Relaxed point defects in Cd3Mg2Se5 (Cmc21)

Each is one defect in a periodic cell, named by the atoms that it adds and removes. Nearby atoms may have rearranged, and its site needn't be the most stable one. Unless it was free, the lattice is the bulk crystal's, which may come from another functional.

One Se vacancy (Cd24Mg16Se39), relaxed in r2SCAN+rVV10:
79
Lattice="-8.5485 0 -6.9526 -8.5485 0 6.9526 6.4113 18.4574 0" pbc="T T T"
Mg -6.412 6.111 -6.689
Se -4.227 9.915 -4.358
Se -4.289 17.327 -4.371
Se 0.004 17.293 -4.372
Se -8.569 2.375 -4.335
Se -6.413 13.497 -4.27
Se -2.095 13.47 -4.272
Se -6.412 6.101 -4.062
Mg -6.411 1.25 -3.472
Mg -10.757 1.306 -3.484
Cd -8.84 4.842 -3.492
Cd -3.983 4.844 -3.493
Cd -2.097 8.611 -3.504
Cd -6.41 8.771 -3.472
Mg -4.256 12.327 -3.469
Cd -6.419 16.031 -3.47
Cd -2.142 16.016 -3.476
Mg -6.412 6.097 -1.285
Se -14.96 1.178 -0.925
Se -10.668 1.209 -0.906
Se -6.413 1.189 -0.895
Se -2.153 1.209 -0.903
Se -8.546 12.279 -0.89
Se -4.276 12.273 -0.893
Se 0.007 12.315 -0.923
Se -8.607 4.927 -0.84
Se -4.217 4.925 -0.84
Se -12.879 5.022 -0.774
Se 0.055 5.023 -0.776
Se -10.669 8.549 -0.847
Se -2.152 8.549 -0.847
Se -6.413 8.577 -0.821
Se -6.41 16.069 -0.809
Se -2.148 16.058 -0.814
Se 2.145 16.071 -0.811
Cd -12.828 2.482 -0.052
Cd 0.006 2.484 -0.052
Cd -12.847 9.817 -0.065
Cd 0.024 9.822 -0.066
Mg -10.697 6.148 0.019
Mg -2.127 6.147 0.018
Cd -10.684 13.54 0.026
Cd -2.142 13.541 0.019
Cd -6.408 13.551 0.013
Cd 2.14 13.555 0.025
Mg -8.55 17.243 0.004
Mg -0.005 17.23 -0.007
Mg -4.275 17.258 0
Mg 4.279 17.258 0.003
Cd -8.531 2.435 0.09
Cd -4.293 2.432 0.09
Cd -8.568 9.818 0.104
Cd -4.255 9.813 0.102
Se -12.8 2.376 2.618
Se -10.406 6.12 2.582
Se -2.418 6.114 2.581
Se -0.045 9.913 2.595
Se -4.242 17.34 2.579
Se -0.02 17.292 2.569
Se -8.479 2.63 2.732
Se -4.345 2.617 2.734
Se -8.362 9.733 2.733
Se -4.458 9.72 2.73
Se -6.403 13.506 2.663
Se -2.185 13.451 2.675
Mg -6.417 1.264 3.448
Cd -2.173 8.604 3.449
Mg -10.61 1.315 3.472
Cd -7.935 5.249 3.475
Cd -4.886 5.241 3.476
Cd -6.412 7.9 3.459
Mg -8.495 12.231 3.458
Mg -4.328 12.212 3.46
Mg -0.018 12.323 3.486
Cd -6.383 16.038 3.481
Cd -2.152 15.985 3.486
Se -4.278 12.309 6.03
Se -6.413 8.439 6.143
Se -2.139 16.057 6.148
